Relaxed surfaces of Cd3STe2 (Imm2)

Miller indices refer to the conventional cell with roughly a = 13.3 Å, b = 4.4 Å, c = 6.3 Å. A slab's termination, or an adsorbate's site, needn't be the most stable one. Unless it was free, the lattice is the bulk crystal's, which may come from another functional.

A (100) slab (6 Cd, 2 S and 4 Te atoms), relaxed in r2SCAN+rVV10:
12
Lattice="4.4543 0 0 0 6.2548 0 0 0 25.4797" pbc="T T F"
Te 0 1.72 6.942
Cd 2.227 3.027 7.908
Cd 0 0.099 9.229
S 2.227 5.009 9.433
Te 0 1.841 11.503
Cd 2.227 3.576 11.552
Cd 0 0.448 13.928
Te 2.227 4.969 13.977
S 0 1.882 16.047
Cd 2.227 3.226 16.251
Cd 0 6.154 17.572
Te 2.227 4.847 18.538

A (010) slab (15 Cd, 5 S and 10 Te atoms), relaxed in r2SCAN+rVV10:
30
Lattice="6.2548 0 0 0 13.3881 0 0 0 23.2886" pbc="T T F"
Te 4.912 4.519 6.867
Te 4.912 8.869 6.867
S 4.951 0 7.256
Cd 3.79 2.133 7.673
Cd 3.79 11.255 7.673
Cd 3.491 6.694 7.832
Cd 0.117 4.623 9.263
Cd 0.117 8.765 9.263
Te 1.632 2.235 9.404
Te 1.632 11.154 9.404
Cd 6.162 0 9.466
S 1.62 6.694 9.481
S 4.786 0 11.644
Cd 3.326 2.105 11.644
Te 4.807 4.52 11.644
Cd 2.98 6.694 11.644
Te 4.807 8.868 11.644
Cd 3.326 11.284 11.644
Cd 6.162 0 13.823
S 1.62 6.694 13.807
Te 1.632 2.235 13.884
Te 1.632 11.154 13.884
Cd 0.117 4.623 14.025
Cd 0.117 8.765 14.025
Cd 3.491 6.694 15.456
Cd 3.79 2.133 15.615
Cd 3.79 11.255 15.615
S 4.951 0 16.033
Te 4.912 4.519 16.422
Te 4.912 8.869 16.422

A (312) slab (15 Cd, 5 S and 10 Te atoms), relaxed in r2SCAN+rVV10 with the first 6 atoms held:
30
Lattice="7.717 0 0 -0.0362 10.8851 0 0 0 23.5793" pbc="T T F"
Cd 5.151 7.29 11.631
Te 7.636 2.644 11.752
Te 2.529 6.273 11.78
S 5.042 9.869 11.806
Cd 7.426 10.732 11.771
Cd 2.615 3.476 11.949
Te 2.392 6.263 7.01
Te 4.954 9.94 7.098
S 7.521 2.799 7.347
Cd 7.271 0.402 7.869
Cd 2.036 3.684 7.896
Cd 4.792 7.303 7.916
Cd 6.42 3.747 9.412
Cd 1.114 7.03 9.391
Te 3.874 2.563 9.612
S 6.367 6.302 9.581
Te 1.19 9.848 9.55
Cd 3.919 10.618 9.618
Cd 3.904 10.859 13.938
S 3.869 2.567 13.977
Te 6.367 6.265 13.953
Te 1.235 9.893 13.995
Cd 6.287 3.443 14.123
Cd 1.321 7.087 14.243
Cd 2.307 3.757 15.541
Cd 4.575 7.436 15.7
Cd 7.31 0.21 15.82
S 2.531 6.144 16.217
Te 7.612 2.845 16.537
Te 4.807 10.061 16.487

A (100) slab (9 Cd, 3 S and 6 Te atoms), relaxed in r2SCAN+rVV10 with the first 6 atoms held:
18
Lattice="4.4543 0 0 0 6.2548 0 0 0 32.1737" pbc="T T F"
Te 2.227 4.869 13.884
Cd 0 0.31 14.034
S 0 1.798 16.087
Cd 2.227 3.115 16.087
Cd 0 0.31 18.14
Te 2.227 4.869 18.29
Te 0 1.577 6.95
Cd 2.227 2.902 7.884
Cd 0 6.232 9.255
S 2.227 4.88 9.41
Cd 2.227 3.408 11.492
Te 0 1.687 11.553
Te 0 1.687 20.621
Cd 2.227 3.408 20.682
S 2.227 4.88 22.764
Cd 0 6.232 22.919
Cd 2.227 2.902 24.29
Te 0 1.577 25.223
